Relaxed structures from a DFT study of Rh on Ru's site at the prismatic ⟨a⟩ edge dislocation in Ru (P63/mmc)

They can include metastable forms and reference structures, such as a clean host or a free molecule. Learned potentials proposed many of the starting structures, and made any amorphous part.

The defect in the dipole's cell (RhRu647), relaxed in PBEsol with the first 418 atoms held:
648
Lattice="36.5623 0 0 1.2785 27.9945 0 0 0 8.4954" pbc="T T T"
Ru 16.396 1.511 0.001
Ru 13.59 1.647 0.001
Ru 35.95 1.571 0.001
Ru 2.203 1.706 0.001
Ru 5.069 1.844 0.001
Ru 10.767 1.772 0.001
Ru 7.897 1.909 0.001
Ru 20.654 3.629 0.001
Ru 17.89 3.741 0.001
Ru 31.65 3.666 0.001
Ru 34.426 3.784 0.001
Ru 0.657 3.914 0.001
Ru 15.121 3.865 0.001
Ru 12.313 3.998 0.001
Ru 3.474 4.056 0.001
Ru 9.509 4.143 0.001
Ru 6.395 4.243 0.001
Ru 22.066 5.915 0.001
Ru 24.777 5.869 0.001
Ru 27.488 5.876 0.001
Ru 30.207 5.932 0.001
Ru 19.352 6 0.001
Ru 32.933 6.026 0.001
Ru 16.627 6.112 0.001
Ru 35.669 6.143 0.001
Ru 13.882 6.231 0.001
Ru 1.887 6.271 0.001
Ru 4.671 6.44 0
Ru 8.126 6.424 0.002
Ru 11.076 6.373 0.001
Ru 23.445 8.224 0.001
Ru 26.122 8.202 0.002
Ru 28.802 8.229 0.001
Ru 20.774 8.295 0.001
Ru 31.477 8.304 0.001
Ru 18.115 8.397 0.001
Ru 34.137 8.417 0.001
Ru 15.479 8.521 0.001
Ru 36.764 8.554 0.001
Ru 2.775 8.739 0.001
Ru 12.884 8.674 0.001
Ru 5.314 8.927 0
Ru 10.343 8.872 0.001
Ru 7.816 8.973 0
Ru 24.787 10.545 0.002
Ru 27.44 10.544 0.001
Ru 22.142 10.601 0.001
Ru 30.089 10.6 0.002
Ru 19.509 10.702 0.001
Ru 32.725 10.705 0.001
Ru 16.89 10.828 0.001
Ru 35.343 10.842 0.001
Ru 1.378 11.002 0.001
Ru 14.286 10.968 0.001
Ru 11.699 11.111 0
Ru 3.963 11.15 0
Ru 9.12 11.232 0
Ru 6.54 11.268 0
Ru 20.863 13.015 0.002
Ru 18.256 13.143 0.001
Ru 33.964 13.14 0.001
Ru 15.657 13.281 0.001
Ru 36.562 13.297 0.001
Ru 2.6 13.446 0.001
Ru 13.059 13.422 0.001
Ru 10.453 13.534 0
Ru 5.211 13.555 0
Ru 7.834 13.588 0
Ru 17.01 15.596 0.001
Ru 1.245 15.732 0.001
Ru 14.404 15.726 0.001
Ru 3.868 15.844 0.001
Ru 11.784 15.834 0.001
Ru 6.508 15.903 0
Ru 9.151 15.898 0
Ru 15.769 18.034 0.001
Ru 2.503 18.141 0.001
Ru 13.133 18.141 0.001
Ru 5.159 18.216 0.001
Ru 7.822 18.243 0
Ru 10.483 18.217 0.001
Ru 14.523 20.439 0.001
Ru 3.776 20.514 0.001
Ru 11.845 20.524 0.001
Ru 6.469 20.566 0.001
Ru 9.158 20.57 0.001
Ru 15.982 22.708 0.001
Ru 2.343 22.786 0.001
Ru 13.249 22.813 0.001
Ru 5.077 22.868 0.001
Ru 7.804 22.904 0.001
Ru 10.526 22.884 0.001
Ru 3.651 25.136 0.001
Ru 14.694 25.067 0.001
Ru 6.417 25.216 0.001
Ru 9.171 25.229 0.001
Ru 11.925 25.176 0.001
Ru 16.175 27.292 0.001
Ru 2.173 27.36 0.001
Ru 13.38 27.418 0.001
Ru 4.981 27.483 0.001
Ru 10.567 27.534 0.001
Ru 7.786 27.562 0.001
Ru 14.957 0.839 2.125
Ru 0.827 0.902 2.125
Ru 3.659 1.037 2.125
Ru 12.157 0.965 2.125
Ru 6.496 1.134 2.125
Ru 9.307 1.102 2.125
Ru 19.245 2.928 2.125
Ru 16.472 3.05 2.125
Ru 33.07 2.978 2.125
Ru 35.86 3.106 2.125
Ru 2.108 3.243 2.125
Ru 13.678 3.187 2.125
Ru 10.872 3.315 2.124
Ru 4.968 3.399 2.125
Ru 7.934 3.515 2.124
Ru 23.413 5.112 2.125
Ru 26.134 5.093 2.125
Ru 28.861 5.13 2.125
Ru 20.689 5.183 2.125
Ru 31.595 5.213 2.125
Ru 17.957 5.288 2.125
Ru 34.339 5.323 2.125
Ru 0.541 5.446 2.125
Ru 15.217 5.404 2.125
Ru 12.43 5.527 2.125
Ru 3.346 5.568 2.125
Ru 6.318 5.638 2.125
Ru 9.603 5.611 2.124
Ru 24.779 7.427 2.125
Ru 27.469 7.432 2.125
Ru 22.092 7.472 2.125
Ru 30.161 7.484 2.125
Ru 19.414 7.556 2.125
Ru 32.845 7.577 2.125
Ru 16.748 7.666 2.125
Ru 35.508 7.695 2.125
Ru 1.57 7.84 2.125
Ru 14.112 7.795 2.125
Ru 4.108 8.04 2.125
Ru 6.596 8.019 2.122
Ru 11.534 7.96 2.124
Ru 9.025 8.075 2.125
Ru 23.453 9.779 2.125
Ru 26.115 9.755 2.125
Ru 28.778 9.782 2.125
Ru 20.803 9.855 2.125
Ru 31.433 9.858 2.125
Ru 18.169 9.961 2.125
Ru 34.069 9.974 2.125
Ru 15.552 10.085 2.125
Ru 36.681 10.11 2.125
Ru 12.957 10.219 2.124
Ru 2.706 10.267 2.124
Ru 5.28 10.43 2.124
Ru 10.38 10.374 2.124
Ru 7.823 10.495 2.124
Ru 22.152 12.162 2.125
Ru 19.533 12.269 2.125
Ru 32.691 12.267 2.125
Ru 16.926 12.399 2.125
Ru 35.298 12.409 2.125
Ru 14.328 12.541 2.125
Ru 1.331 12.571 2.125
Ru 3.927 12.704 2.124
Ru 11.735 12.678 2.124
Ru 6.529 12.803 2.124
Ru 9.135 12.777 2.124
Ru 18.28 14.714 2.125
Ru 15.679 14.852 2.125
Ru 36.534 14.86 2.125
Ru 2.579 14.997 2.124
Ru 13.073 14.981 2.124
Ru 5.198 15.096 2.124
Ru 7.83 15.126 2.124
Ru 10.457 15.081 2.124
Ru 17.046 17.167 2.125
Ru 1.212 17.295 2.125
Ru 14.427 17.294 2.125
Ru 3.847 17.399 2.124
Ru 11.796 17.395 2.124
Ru 6.497 17.454 2.124
Ru 9.149 17.451 2.124
Ru 15.822 19.598 2.125
Ru 2.46 19.695 2.125
Ru 13.163 19.7 2.124
Ru 5.136 19.769 2.124
Ru 7.815 19.795 2.124
Ru 10.493 19.772 2.124
Ru 14.585 21.995 2.125
Ru 3.73 22.066 2.125
Ru 6.45 22.121 2.124
Ru 9.16 22.127 2.124
Ru 11.872 22.081 2.124
Ru 2.289 24.333 2.125
Ru 16.049 24.255 2.125
Ru 5.052 24.422 2.124
Ru 10.537 24.442 2.125
Ru 13.284 24.367 2.125
Ru 7.796 24.463 2.124
Ru 17.544 26.485 2.125
Ru 14.748 26.611 2.125
Ru 37.363 26.559 2.125
Ru 3.606 26.682 2.125
Ru 11.949 26.733 2.125
Ru 6.4 26.777 2.125
Ru 9.174 26.795 2.124
Ru 16.396 1.511 4.249
Ru 13.59 1.647 4.249
Ru 35.95 1.571 4.249
Ru 2.203 1.706 4.249
Ru 5.069 1.844 4.248
Ru 10.767 1.772 4.249
Ru 7.897 1.909 4.248
Ru 20.654 3.629 4.249
Ru 17.89 3.741 4.249
Ru 31.65 3.666 4.249
Ru 34.426 3.784 4.249
Ru 0.657 3.914 4.249
Ru 15.121 3.864 4.249
Ru 12.313 3.998 4.249
Ru 3.474 4.056 4.248
Ru 9.509 4.143 4.249
Ru 6.395 4.243 4.249
Ru 22.066 5.915 4.249
Ru 24.777 5.869 4.249
Ru 27.488 5.876 4.249
Ru 30.207 5.932 4.249
Ru 19.352 6 4.249
Ru 32.933 6.026 4.249
Ru 16.627 6.112 4.249
Ru 35.669 6.143 4.249
Ru 13.882 6.231 4.248
Ru 1.887 6.271 4.248
Ru 4.671 6.439 4.248
Ru 8.126 6.424 4.25
Ru 11.076 6.373 4.249
Ru 23.445 8.224 4.249
Ru 26.122 8.202 4.249
Ru 28.802 8.229 4.249
Ru 20.774 8.295 4.249
Ru 31.477 8.304 4.249
Ru 18.115 8.397 4.249
Ru 34.137 8.417 4.249
Ru 15.479 8.521 4.249
Ru 36.764 8.554 4.249
Ru 2.775 8.739 4.248
Ru 12.884 8.674 4.248
Ru 5.314 8.927 4.248
Ru 10.343 8.872 4.249
Ru 7.816 8.973 4.247
Ru 24.787 10.545 4.249
Ru 27.44 10.544 4.249
Ru 22.142 10.601 4.249
Ru 30.089 10.6 4.249
Ru 19.509 10.702 4.249
Ru 32.725 10.705 4.249
Ru 16.89 10.828 4.249
Ru 35.343 10.842 4.249
Ru 1.378 11.002 4.248
Ru 14.286 10.968 4.249
Ru 11.699 11.111 4.248
Ru 3.963 11.15 4.248
Ru 9.12 11.232 4.248
Ru 6.54 11.268 4.248
Ru 20.863 13.015 4.249
Ru 18.256 13.143 4.249
Ru 33.964 13.14 4.249
Ru 15.657 13.281 4.249
Ru 36.562 13.297 4.249
Ru 2.6 13.446 4.248
Ru 13.059 13.422 4.248
Ru 10.453 13.534 4.248
Ru 5.211 13.555 4.248
Ru 7.834 13.588 4.248
Ru 17.01 15.596 4.249
Ru 1.245 15.732 4.248
Ru 14.404 15.726 4.248
Ru 3.868 15.844 4.248
Ru 11.784 15.834 4.248
Ru 6.508 15.903 4.248
Ru 9.151 15.898 4.248
Ru 15.769 18.034 4.249
Ru 2.503 18.141 4.248
Ru 13.133 18.141 4.248
Ru 5.159 18.216 4.248
Ru 7.822 18.243 4.248
Ru 10.483 18.217 4.248
Ru 14.523 20.439 4.248
Ru 3.776 20.514 4.248
Ru 11.845 20.524 4.248
Ru 6.469 20.566 4.248
Ru 9.158 20.57 4.248
Ru 15.982 22.708 4.249
Ru 2.343 22.786 4.249
Ru 13.249 22.813 4.248
Ru 5.077 22.868 4.248
Ru 7.804 22.904 4.248
Ru 10.526 22.884 4.248
Ru 3.651 25.136 4.249
Ru 14.694 25.067 4.249
Ru 6.417 25.216 4.248
Ru 9.171 25.229 4.248
Ru 11.925 25.176 4.248
Ru 16.175 27.292 4.249
Ru 2.173 27.36 4.249
Ru 13.38 27.418 4.249
Ru 4.981 27.483 4.249
Ru 10.567 27.534 4.248
Ru 7.786 27.562 4.248
Ru 14.957 0.839 6.372
Ru 0.827 0.902 6.372
Ru 3.659 1.037 6.372
Ru 12.157 0.965 6.373
Ru 6.496 1.134 6.372
Ru 9.307 1.102 6.372
Ru 19.245 2.928 6.373
Ru 16.472 3.05 6.373
Ru 33.07 2.978 6.373
Ru 35.86 3.106 6.372
Ru 2.108 3.243 6.372
Ru 13.678 3.187 6.373
Ru 10.872 3.315 6.372
Ru 4.968 3.399 6.372
Ru 7.934 3.515 6.372
Ru 23.413 5.112 6.373
Ru 26.134 5.093 6.373
Ru 28.861 5.13 6.373
Ru 20.689 5.183 6.373
Ru 31.595 5.213 6.373
Ru 17.957 5.288 6.373
Ru 34.339 5.323 6.372
Ru 0.541 5.446 6.372
Ru 15.217 5.404 6.373
Ru 12.43 5.527 6.373
Ru 3.346 5.568 6.373
Ru 6.318 5.638 6.373
Ru 9.602 5.611 6.372
Ru 24.779 7.427 6.373
Ru 27.469 7.432 6.373
Ru 22.092 7.472 6.373
Ru 30.161 7.484 6.373
Ru 19.414 7.556 6.373
Ru 32.845 7.577 6.372
Ru 16.748 7.666 6.373
Ru 35.508 7.695 6.373
Ru 1.57 7.84 6.373
Ru 14.112 7.795 6.372
Ru 4.108 8.04 6.372
Ru 6.596 8.019 6.37
Ru 11.534 7.96 6.372
Ru 9.025 8.075 6.372
Ru 23.453 9.779 6.373
Ru 26.115 9.755 6.373
Ru 28.778 9.782 6.373
Ru 20.803 9.855 6.373
Ru 31.433 9.858 6.373
Ru 18.169 9.961 6.373
Ru 34.069 9.974 6.373
Ru 15.552 10.085 6.372
Ru 36.681 10.11 6.372
Ru 12.957 10.219 6.372
Ru 2.706 10.267 6.372
Ru 5.28 10.43 6.371
Ru 10.38 10.374 6.372
Ru 7.823 10.495 6.371
Ru 22.152 12.162 6.373
Ru 19.533 12.269 6.373
Ru 32.691 12.267 6.373
Ru 16.926 12.399 6.372
Ru 35.298 12.409 6.372
Ru 14.328 12.541 6.372
Ru 1.331 12.571 6.372
Ru 3.927 12.704 6.372
Ru 11.735 12.678 6.372
Ru 6.529 12.803 6.371
Ru 9.135 12.777 6.371
Ru 18.28 14.714 6.372
Ru 15.679 14.852 6.372
Ru 36.534 14.86 6.372
Ru 2.579 14.997 6.372
Ru 13.073 14.981 6.372
Ru 5.198 15.096 6.371
Ru 7.83 15.126 6.372
Ru 10.457 15.081 6.371
Ru 17.046 17.167 6.372
Ru 1.212 17.295 6.372
Ru 14.427 17.294 6.372
Ru 3.847 17.399 6.372
Ru 11.796 17.395 6.372
Ru 6.497 17.454 6.372
Ru 9.149 17.451 6.372
Ru 15.822 19.598 6.372
Ru 2.46 19.695 6.372
Ru 13.163 19.7 6.372
Ru 5.136 19.769 6.372
Ru 7.815 19.795 6.372
Ru 10.493 19.772 6.372
Ru 14.585 21.995 6.372
Ru 3.73 22.066 6.372
Ru 6.45 22.121 6.372
Ru 9.16 22.127 6.372
Ru 11.872 22.081 6.372
Ru 2.289 24.333 6.372
Ru 16.049 24.255 6.372
Ru 5.052 24.422 6.372
Ru 10.537 24.442 6.372
Ru 13.284 24.367 6.372
Ru 7.796 24.463 6.372
Ru 17.544 26.485 6.372
Ru 14.748 26.611 6.372
Ru 37.363 26.559 6.372
Ru 3.606 26.682 6.372
Ru 11.949 26.733 6.372
Ru 6.4 26.777 6.372
Ru 9.174 26.795 6.372
Ru 24.765 1.204 0.001
Ru 27.54 1.222 0.001
Ru 21.986 1.267 0.001
Ru 30.334 1.316 0.001
Ru 19.19 1.385 0.001
Ru 33.138 1.44 0.001
Ru 26.142 3.534 0.001
Ru 23.401 3.554 0.001
Ru 28.888 3.575 0.001
Ru 23.479 12.917 0.002
Ru 26.106 12.871 0.002
Ru 28.738 12.902 0.002
Ru 31.357 13.001 0.001
Ru 24.801 15.217 0.002
Ru 27.408 15.197 0.002
Ru 22.202 15.319 0.002
Ru 30.012 15.29 0.002
Ru 32.606 15.428 0.001
Ru 19.609 15.453 0.001
Ru 35.201 15.59 0.001
Ru 26.116 17.512 0.002
Ru 23.558 17.622 0.002
Ru 28.662 17.565 0.002
Ru 31.232 17.731 0.002
Ru 20.98 17.776 0.001
Ru 18.385 17.91 0.001
Ru 33.819 17.888 0.001
Ru 36.43 18.025 0.001
Ru 24.915 19.936 0.001
Ru 27.354 19.932 0.004
Ru 22.401 20.033 0.002
Ru 29.831 19.963 0.001
Ru 19.825 20.199 0.001
Ru 32.371 20.156 0.001
Ru 17.19 20.329 0.001
Ru 34.991 20.304 0.001
Ru 1.092 20.422 0.001
Ru 24.353 22.386 0.001
Rh 27.558 22.355 0.001
Ru 30.607 22.424 0.002
Ru 21.511 22.47 0.001
Ru 18.722 22.591 0.001
Ru 33.387 22.553 0.002
Ru 36.163 22.676 0.001
Ru 25.985 24.506 0.002
Ru 28.965 24.591 0.001
Ru 23.069 24.68 0.002
Ru 20.259 24.809 0.001
Ru 31.829 24.757 0.002
Ru 17.467 24.945 0.001
Ru 34.641 24.891 0.001
Ru 37.431 25.021 0.001
Ru 24.633 26.894 0.001
Ru 27.442 26.863 0.002
Ru 21.782 27.03 0.001
Ru 30.271 26.954 0.002
Ru 33.112 27.095 0.001
Ru 18.981 27.157 0.001
Ru 35.922 27.227 0.001
Ru 26.153 0.438 2.125
Ru 23.368 0.465 2.125
Ru 28.957 0.514 2.124
Ru 20.559 0.579 2.124
Ru 31.765 0.638 2.125
Ru 17.763 0.704 2.125
Ru 34.578 0.77 2.125
Ru 22.014 2.822 2.125
Ru 24.768 2.769 2.125
Ru 27.523 2.783 2.125
Ru 30.288 2.862 2.125
Ru 24.786 12.099 2.126
Ru 27.429 12.095 2.125
Ru 30.068 12.155 2.125
Ru 26.103 14.409 2.125
Ru 28.726 14.442 2.125
Ru 23.484 14.462 2.125
Ru 20.877 14.573 2.125
Ru 31.337 14.551 2.125
Ru 33.937 14.702 2.125
Ru 27.398 16.729 2.127
Ru 24.818 16.765 2.124
Ru 29.975 16.845 2.126
Ru 22.239 16.885 2.125
Ru 19.651 17.028 2.125
Ru 32.56 16.997 2.125
Ru 35.157 17.156 2.125
Ru 26.121 19.024 2.125
Ru 23.595 19.124 2.122
Ru 28.627 19.067 2.126
Ru 21.053 19.321 2.126
Ru 31.165 19.256 2.125
Ru 33.737 19.443 2.126
Ru 18.458 19.473 2.125
Ru 36.363 19.583 2.125
Ru 22.863 21.623 2.123
Ru 29.249 21.561 2.132
Ru 32.052 21.724 2.129
Ru 20.057 21.765 2.125
Ru 17.311 21.883 2.125
Ru 34.828 21.857 2.124
Ru 1.005 21.972 2.125
Ru 27.529 23.77 2.139
Ru 24.431 23.855 2.126
Ru 30.462 23.938 2.124
Ru 21.625 23.998 2.124
Ru 18.818 24.13 2.124
Ru 33.279 24.085 2.127
Ru 36.075 24.214 2.124
Ru 26.037 26.097 2.127
Ru 23.171 26.225 2.125
Ru 28.869 26.152 2.124
Ru 20.349 26.348 2.125
Ru 31.732 26.291 2.126
Ru 34.551 26.427 2.125
Ru 25.81 21.573 2.176
Ru 24.764 1.205 4.249
Ru 27.54 1.222 4.249
Ru 21.987 1.265 4.249
Ru 30.334 1.316 4.249
Ru 19.19 1.385 4.249
Ru 33.138 1.439 4.249
Ru 26.142 3.535 4.249
Ru 23.401 3.554 4.249
Ru 28.888 3.576 4.249
Ru 23.479 12.916 4.249
Ru 26.106 12.871 4.249
Ru 28.739 12.901 4.25
Ru 31.357 13.001 4.249
Ru 24.802 15.219 4.25
Ru 27.407 15.194 4.25
Ru 22.201 15.318 4.249
Ru 30.01 15.292 4.249
Ru 32.606 15.428 4.249
Ru 19.609 15.454 4.249
Ru 35.2 15.59 4.249
Ru 26.115 17.502 4.25
Ru 23.558 17.623 4.25
Ru 28.658 17.564 4.25
Ru 31.231 17.73 4.25
Ru 20.981 17.776 4.249
Ru 18.386 17.91 4.249
Ru 33.818 17.888 4.249
Ru 36.43 18.025 4.249
Ru 24.914 19.916 4.248
Ru 22.406 20.036 4.25
Ru 29.829 19.958 4.248
Ru 19.826 20.2 4.249
Ru 32.368 20.156 4.249
Ru 17.19 20.329 4.249
Ru 34.992 20.304 4.249
Ru 1.092 20.422 4.249
Ru 24.327 22.39 4.249
Ru 27.604 22.369 4.248
Ru 30.586 22.426 4.249
Ru 21.507 22.469 4.249
Ru 18.721 22.591 4.249
Ru 33.395 22.553 4.249
Ru 36.161 22.676 4.249
Ru 25.993 24.498 4.25
Ru 28.971 24.602 4.249
Ru 23.068 24.684 4.249
Ru 20.259 24.809 4.249
Ru 31.825 24.754 4.249
Ru 17.467 24.945 4.248
Ru 34.642 24.892 4.249
Ru 37.43 25.021 4.249
Ru 24.629 26.898 4.249
Ru 27.443 26.865 4.249
Ru 21.78 27.032 4.249
Ru 30.276 26.96 4.249
Ru 33.111 27.095 4.249
Ru 18.982 27.157 4.249
Ru 35.922 27.228 4.249
Ru 27.343 19.983 4.253
Ru 25.808 21.572 6.316
Ru 26.153 0.437 6.373
Ru 23.368 0.465 6.374
Ru 28.957 0.514 6.374
Ru 20.559 0.579 6.373
Ru 31.765 0.638 6.373
Ru 17.763 0.704 6.373
Ru 34.578 0.77 6.373
Ru 22.014 2.822 6.373
Ru 24.768 2.769 6.373
Ru 27.523 2.783 6.373
Ru 30.288 2.862 6.373
Ru 24.786 12.099 6.373
Ru 27.429 12.095 6.373
Ru 30.069 12.154 6.373
Ru 26.103 14.409 6.374
Ru 28.726 14.442 6.374
Ru 23.484 14.462 6.373
Ru 20.878 14.573 6.373
Ru 31.337 14.551 6.373
Ru 33.937 14.702 6.373
Ru 27.398 16.729 6.372
Ru 24.818 16.765 6.374
Ru 29.975 16.845 6.373
Ru 22.239 16.885 6.373
Ru 19.651 17.028 6.373
Ru 32.56 16.997 6.373
Ru 35.157 17.156 6.373
Ru 26.121 19.024 6.375
Ru 23.595 19.124 6.376
Ru 28.627 19.066 6.373
Ru 21.053 19.321 6.372
Ru 31.165 19.256 6.373
Ru 33.737 19.443 6.372
Ru 18.458 19.473 6.373
Ru 36.363 19.583 6.373
Ru 22.863 21.624 6.374
Ru 29.248 21.561 6.367
Ru 32.052 21.724 6.37
Ru 20.057 21.765 6.373
Ru 17.311 21.883 6.373
Ru 34.828 21.857 6.374
Ru 1.005 21.972 6.372
Ru 27.529 23.769 6.358
Ru 24.431 23.855 6.372
Ru 30.462 23.937 6.375
Ru 21.625 23.998 6.372
Ru 18.818 24.131 6.373
Ru 33.279 24.085 6.372
Ru 36.074 24.215 6.373
Ru 26.037 26.096 6.372
Ru 23.171 26.225 6.373
Ru 28.868 26.152 6.374
Ru 20.349 26.348 6.372
Ru 31.732 26.291 6.373
Ru 34.551 26.427 6.373
